Triclinic La3YCu4S4Te4 from first principles

La3YCu4S4Te4 was modelled from YCuSTe (P21/c; itself a constructed crystal) by replacing 75% of the Y by La in an ordered pattern.

HSE06: hybrid DFT (our DFT code), gave the structure
r2SCAN: meta-GGA DFT (our DFT code), relaxed for itself
PET-MAD-S 1.6+D3(BJ): machine-learned potential, relaxed for itself

Computing times, on virtual CPUs of a shared AMD EPYC server
Method | k-points | One run
HSE06 (our DFT code) | 3×2×2 | 94 s on 2 CPUs
r2SCAN (our DFT code) | 4×3×3 | 2.8 min on 1 CPU
PET-MAD-S 1.6+D3(BJ) | n/a | under 1 s on 1 CPU
One run is the wall time to compute the 16-atom cell from scratch, at fixed geometry with those k-points, plus any analysis of its bands, orbitals and charges, which differs between methods. Semilocal runs correct the energies, forces and stresses of HSE06 (our DFT code) for a coarse k-mesh, and a single run's time leaves them out.

Spin-orbit coupling is left out of the properties listed below, though the crystal holds Te. The formation energy's elemental references include the S8 molecule. The HSE06 k-mesh is coarse, which can put its gap about 0.05 eV off.

The crystal is triclinic, P1 (No. 1), with a = 6.474 Å, b = 7.476 Å, c = 7.684 Å, α = 90.1°, β = 90.5°, γ = 94.7°. Its sites are S (0.916, 0.006, 0.776), (0.090, 0.007, 0.223), (0.090, 0.495, 0.262), (0.919, 0.495, 0.732); Cu (0.571, 0.039, 0.836), (0.430, 0.959, 0.159), (0.428, 0.456, 0.344), (0.578, 0.542, 0.663); La (0.851, 0.223, 0.469), (0.146, 0.778, 0.527), (0.859, 0.721, 0.028); Y (0.138, 0.270, 0.973); Te (0.626, 0.779, 0.397), (0.369, 0.227, 0.614), (0.379, 0.721, 0.895), (0.610, 0.281, 0.101).

Method | Band gap (eV) | Formation energy (eV/atom) | Volume per atom (Å³) | Bulk modulus (GPa)
HSE06 | 1.11 | −1.488 | 23.17 | 65
r2SCAN | 0.68 | −1.477 | 23.25 | 66
PET-MAD-S 1.6+D3(BJ) | n/a | −1.516 | 22.76 | 69

In HSE06 the gap is direct. PBEsol in our DFT code disagrees on the band gap, giving 0.35 eV. LDA in the program GPAW has no result, as it didn't converge within the allowed steps.

At 0 K, PBEsol in our DFT code finds no imaginary vibration at the zone centre.